Relaxed structures: F-43m GaP(111)A on R-3m YOF(0001)

4 cells of GaP(111)A on 4 of YOF(0001), with [10-1] along [1-210]; the film is strained by −1.5% and −1.5% in the plane and +0.8% along its normal. The learned potential PET-MAD placed the film on the substrate, for up to three pairs of terminations. DFT then relaxed up to 6 Å on each side of the interface, with the rest of the substrate held and the rest of the film rigid, and the same atoms of each slab alone.

The interface (24 F, 32 Ga, 24 O, 32 P and 24 Y atoms), relaxed in r2SCAN+rVV10:
136
Lattice="7.5721 0 0 -3.786 6.5576 0 0 0 57.6" pbc="T T F"
F 1.896 1.097 7.104
F 5.682 1.097 7.104
F 0.003 4.375 7.104
F 3.789 4.375 7.104
Y 0 2.186 8.167
Y 3.786 2.186 8.167
Y -1.893 5.464 8.167
Y 1.893 5.464 8.167
O 0.001 0 8.738
O 3.788 0 8.738
O -1.891 3.279 8.738
O 1.895 3.279 8.738
O 0 2.186 10.423
O 3.787 2.186 10.423
O -1.893 5.465 10.423
O 1.894 5.465 10.423
Y -0.001 0.001 10.985
Y 3.785 0.001 10.985
Y -1.894 3.279 10.985
Y 1.892 3.279 10.985
F 1.893 1.093 12.045
F 5.679 1.093 12.045
F 0 4.372 12.045
F 3.786 4.372 12.045
F 0 0 13.401
F 3.786 0 13.401
F -1.893 3.279 13.401
F 1.893 3.279 13.401
Y 1.893 1.093 14.447
Y 5.679 1.093 14.447
Y 0 4.372 14.447
Y 3.786 4.372 14.447
O 0 2.186 15.003
O 3.786 2.186 15.003
O -1.893 5.465 15.003
O 1.893 5.465 15.003
O 1.893 1.093 16.72
O 5.679 1.093 16.72
O 0 4.372 16.72
O 3.786 4.372 16.72
Y 0 2.186 17.276
Y 3.786 2.186 17.276
Y -1.893 5.465 17.276
Y 1.893 5.465 17.276
F 0 0 18.322
F 3.786 0 18.322
F -1.893 3.279 18.322
F 1.893 3.279 18.322
F -0.01 2.192 19.689
F 3.796 2.192 19.689
F -1.893 5.454 19.689
F 1.893 5.465 19.682
Y 0.002 0.001 20.727
Y 3.785 0.001 20.727
Y 1.893 3.277 20.727
Y -1.893 3.279 20.757
O 1.893 1.093 21.268
O 5.679 1.085 21.306
O 0.008 4.376 21.306
O 3.779 4.376 21.306
O 0.033 0.019 22.981
O 3.754 0.019 22.981
O 1.893 3.242 22.981
O -1.893 3.279 23.013
Y 1.893 1.093 23.53
Y 5.679 1.064 23.56
Y 0.026 4.387 23.56
Y 3.76 4.387 23.56
F 1.893 5.465 24.377
F -0.002 2.188 24.619
F 3.788 2.188 24.619
F -1.893 5.463 24.619
Ga -0.129 2.262 26.789
Ga 3.917 2.263 26.789
Ga -1.893 5.315 26.789
P 5.68 0.826 26.992
P 0.233 4.507 26.992
P 3.553 4.508 26.992
P 1.894 1.094 27.091
Ga 5.68 1.08 29.362
Ga 0.013 4.38 29.362
Ga 3.775 4.38 29.362
Ga 1.894 1.094 29.474
P -1.892 3.28 30.188
P 1.894 3.293 30.221
P 0.012 6.553 30.221
P 3.776 6.553 30.221
Ga 0.002 0.002 32.562
Ga 3.788 0.002 32.562
Ga -1.891 3.28 32.562
Ga 1.895 3.28 32.562
P 0.002 2.187 33.372
P 3.788 2.187 33.372
P -1.891 5.466 33.372
P 1.895 5.466 33.372
Ga 0.002 2.187 35.725
Ga 3.788 2.187 35.725
Ga -1.891 5.466 35.725
Ga 1.895 5.466 35.725
P 1.895 1.094 36.535
P 5.681 1.094 36.535
P 0.002 4.373 36.535
P 3.788 4.373 36.535
Ga 1.895 1.095 38.888
Ga 5.681 1.095 38.888
Ga 0.002 4.373 38.888
Ga 3.788 4.373 38.888
P 0.002 0.001 39.698
P 3.788 0.001 39.698
P -1.891 3.28 39.698
P 1.895 3.28 39.698
Ga 0.002 0.002 42.051
Ga 3.788 0.002 42.051
Ga -1.891 3.28 42.051
Ga 1.895 3.28 42.051
P 0.002 2.187 42.861
P 3.788 2.187 42.861
P -1.891 5.466 42.861
P 1.895 5.466 42.861
Ga -0.054 2.241 45.206
Ga 3.846 2.221 45.207
Ga -1.884 5.374 45.211
Ga 1.884 5.459 45.266
P 1.881 1.073 45.686
P 5.693 1.104 46.11
P 0.002 4.369 46.138
P 3.792 4.363 46.113
Ga 1.878 1.049 47.925
Ga 5.668 1.267 48.518
Ga -0.136 4.327 48.591
Ga 3.91 4.303 48.571
P 1.898 3.182 49.129
P 0.049 0.056 49.174
P 3.726 0.079 49.193
P 5.661 3.282 49.63
Ga 1.858 1.165 50.444

The strained slab of F-43m GaP(111)A alone (32 Ga and 32 P atoms), relaxed in r2SCAN+rVV10:
64
Lattice="7.5721 0 0 -3.786 6.5576 0 0 0 38.4" pbc="T T F"
Ga -0.141 2.27 7.437
Ga 3.93 2.272 7.436
Ga -1.892 5.302 7.437
P 5.681 0.822 7.508
P 0.239 4.51 7.509
P 3.549 4.513 7.508
P 1.895 1.095 7.602
Ga 5.682 1.086 9.896
Ga 0.013 4.381 9.897
Ga 3.779 4.382 9.896
Ga 1.897 1.097 10.003
P -1.89 3.283 10.741
P 1.897 3.296 10.76
P 0.015 6.555 10.76
P 3.779 6.556 10.76
Ga 0.005 0.005 13.103
Ga 3.791 0.005 13.103
Ga -1.888 3.284 13.103
Ga 1.898 3.284 13.103
P 0.005 2.19 13.913
P 3.791 2.19 13.913
P -1.888 5.469 13.913
P 1.898 5.469 13.913
Ga 0.005 2.191 16.266
Ga 3.791 2.191 16.266
Ga -1.888 5.469 16.266
Ga 1.898 5.469 16.266
P 1.898 1.097 17.076
P 5.684 1.097 17.076
P 0.005 4.376 17.076
P 3.791 4.376 17.076
Ga 1.898 1.098 19.429
Ga 5.684 1.098 19.429
Ga 0.005 4.377 19.429
Ga 3.791 4.377 19.429
P 0.005 0.004 20.239
P 3.791 0.004 20.239
P -1.888 3.283 20.239
P 1.898 3.283 20.239
Ga 0.005 0.005 22.592
Ga 3.791 0.005 22.592
Ga -1.888 3.284 22.592
Ga 1.898 3.284 22.592
P 0.005 2.19 23.402
P 3.791 2.19 23.402
P -1.888 5.469 23.402
P 1.898 5.469 23.402
Ga -0.051 2.244 25.747
Ga 3.85 2.224 25.748
Ga -1.88 5.377 25.752
Ga 1.887 5.462 25.807
P 1.884 1.076 26.227
P 5.696 1.108 26.651
P 0.005 4.372 26.679
P 3.795 4.367 26.654
Ga 1.882 1.052 28.466
Ga 5.671 1.27 29.059
Ga -0.132 4.33 29.132
Ga 3.914 4.306 29.112
P 0.053 0.06 29.715
P 3.729 0.082 29.734
P 1.902 3.186 29.67
P 5.665 3.285 30.171
Ga 1.861 1.168 30.985

The interface (24 F, 32 Ga, 24 O, 32 P and 24 Y atoms), relaxed in r2SCAN+rVV10:
136
Lattice="7.5721 0 0 -3.786 6.5576 0 0 0 57.6" pbc="T T F"
F 1.896 1.097 6.684
F 5.682 1.097 6.684
F 0.003 4.375 6.684
F 3.789 4.375 6.684
Y 0 2.186 7.746
Y 3.786 2.186 7.746
Y -1.893 5.464 7.746
Y 1.893 5.464 7.746
O 0.001 0 8.317
O 3.788 0 8.317
O -1.891 3.279 8.317
O 1.895 3.279 8.317
O 0 2.186 10.002
O 3.787 2.186 10.002
O -1.893 5.465 10.002
O 1.894 5.465 10.002
Y -0.001 0.001 10.565
Y 3.785 0.001 10.565
Y -1.894 3.279 10.565
Y 1.892 3.279 10.565
F 1.893 1.093 11.624
F 5.679 1.093 11.624
F 0 4.372 11.624
F 3.786 4.372 11.624
F 0 0 12.981
F 3.786 0 12.981
F -1.893 3.279 12.981
F 1.893 3.279 12.981
Y 1.893 1.093 14.027
Y 5.679 1.093 14.027
Y 0 4.372 14.027
Y 3.786 4.372 14.027
O 0 2.186 14.583
O 3.786 2.186 14.583
O -1.893 5.465 14.583
O 1.893 5.465 14.583
O 1.893 1.093 16.3
O 5.679 1.093 16.3
O 0 4.372 16.3
O 3.786 4.372 16.3
Y 0 2.186 16.855
Y 3.786 2.186 16.855
Y -1.893 5.465 16.855
Y 1.893 5.465 16.855
F 0 0 17.901
F 3.786 0 17.901
F -1.893 3.279 17.901
F 1.893 3.279 17.901
F -0.007 2.191 19.266
F 3.794 2.191 19.266
F -1.892 5.457 19.266
F 1.894 5.465 19.256
Y 0.003 0.002 20.314
Y 3.784 0.003 20.314
Y -1.892 3.28 20.295
Y 1.894 3.276 20.315
O 1.894 1.093 20.856
O 5.68 1.077 20.875
O 0.017 4.382 20.876
O 3.772 4.381 20.875
O -1.89 3.282 22.492
O 0.02 0.013 22.591
O 3.767 0.013 22.592
O 1.894 3.256 22.592
Y 5.68 1.112 23.12
Y -0.012 4.365 23.12
Y 3.802 4.365 23.12
Y 1.893 1.093 23.152
F -0.14 2.267 24.221
F 3.935 2.272 24.22
F -1.893 5.308 24.221
F 1.894 5.466 24.237
P 1.916 1.119 26.109
Ga 0.323 0.201 27.711
Ga 3.516 0.201 27.71
Ga 1.92 2.965 27.709
Ga -1.865 3.31 28.144
P 5.706 1.041 28.371
P 0.099 4.443 28.37
P 3.742 4.442 28.371
P 1.92 1.123 29.145
Ga 5.707 1.099 30.829
Ga 0.051 4.416 30.828
Ga 3.793 4.416 30.829
Ga 1.922 1.125 31.353
P 1.922 5.497 31.708
P -0.039 2.256 31.78
P 3.881 2.256 31.78
P -1.864 5.42 31.779
Ga 0.028 2.218 34.117
Ga 3.814 2.218 34.117
Ga -1.865 5.497 34.117
Ga 1.921 5.497 34.117
P 0.028 0.032 34.928
P 3.814 0.032 34.928
P -1.865 3.311 34.928
P 1.921 3.311 34.928
Ga 0.028 0.032 37.281
Ga 3.814 0.032 37.281
Ga -1.865 3.311 37.281
Ga 1.921 3.311 37.281
P 1.921 1.125 38.091
P 5.707 1.125 38.091
P 0.028 4.404 38.091
P 3.814 4.404 38.091
Ga 1.922 1.125 40.443
Ga 5.707 1.125 40.443
Ga 0.028 4.404 40.443
Ga 3.815 4.404 40.443
P 0.028 2.218 41.254
P 3.814 2.218 41.254
P -1.865 5.497 41.254
P 1.921 5.497 41.254
Ga 0.028 2.218 43.606
Ga 3.814 2.218 43.606
Ga -1.865 5.497 43.606
Ga 1.921 5.497 43.606
P 0.028 0.032 44.416
P 3.814 0.032 44.416
P -1.865 3.311 44.416
P 1.921 3.311 44.416
Ga 0.026 0.038 46.773
Ga 3.813 0.021 46.774
Ga -1.853 3.324 46.774
Ga 1.905 3.325 46.773
P 1.939 1.141 47.586
P 5.686 1.14 47.588
P 0.025 4.409 47.563
P 3.812 4.387 47.587
Ga 1.566 0.928 49.909
Ga 6.061 0.924 49.911
Ga 0.025 4.41 49.917
Ga 3.809 4.814 49.911
P 0.025 2.282 50.944
P -1.817 5.473 50.942
P 1.866 5.473 50.948

The strained slab of F-43m GaP(111)A alone (32 Ga and 32 P atoms), relaxed in r2SCAN+rVV10:
64
Lattice="7.5721 0 0 -3.786 6.5576 0 0 0 38.4" pbc="T T F"
P 1.926 1.126 6.72
Ga 0.348 0.216 8.398
Ga 3.503 0.216 8.398
Ga 1.926 2.947 8.398
Ga -1.861 3.313 8.893
P 5.711 1.04 9.08
P 0.108 4.448 9.079
P 3.743 4.449 9.079
P 1.925 1.126 9.847
Ga 5.711 1.099 11.537
Ga 0.056 4.419 11.537
Ga 3.795 4.419 11.537
Ga 1.925 1.127 12.058
P 1.925 5.498 12.42
P -0.034 2.257 12.486
P 3.884 2.257 12.486
P -1.861 5.422 12.486
Ga 0.032 2.218 14.825
Ga 3.818 2.218 14.825
Ga -1.861 5.497 14.825
Ga 1.925 5.497 14.825
P 0.032 0.032 15.635
P 3.818 0.032 15.635
P -1.861 3.311 15.635
P 1.925 3.311 15.635
Ga 0.032 0.033 17.988
Ga 3.818 0.033 17.988
Ga -1.861 3.311 17.988
Ga 1.925 3.311 17.988
P 1.925 1.125 18.798
P 5.711 1.125 18.798
P 0.032 4.404 18.798
P 3.818 4.404 18.798
Ga 1.925 1.125 21.151
Ga 5.711 1.125 21.151
Ga 0.032 4.404 21.151
Ga 3.818 4.404 21.151
P 0.032 2.218 21.961
P 3.818 2.218 21.961
P -1.861 5.497 21.961
P 1.925 5.497 21.961
Ga 0.032 2.218 24.314
Ga 3.818 2.218 24.314
Ga -1.861 5.497 24.314
Ga 1.925 5.497 24.314
P 0.032 0.032 25.124
P 3.818 0.032 25.124
P -1.861 3.311 25.124
P 1.925 3.311 25.124
Ga 0.03 0.038 27.48
Ga 3.817 0.021 27.481
Ga -1.849 3.324 27.481
Ga 1.909 3.326 27.481
P 1.942 1.141 28.293
P 5.69 1.141 28.295
P 0.029 4.409 28.27
P 3.816 4.388 28.294
Ga 1.57 0.929 30.616
Ga 6.064 0.925 30.618
Ga 0.029 4.411 30.624
Ga 3.813 4.814 30.618
P -1.813 5.474 31.65
P 0.029 2.282 31.651
P 1.87 5.473 31.655
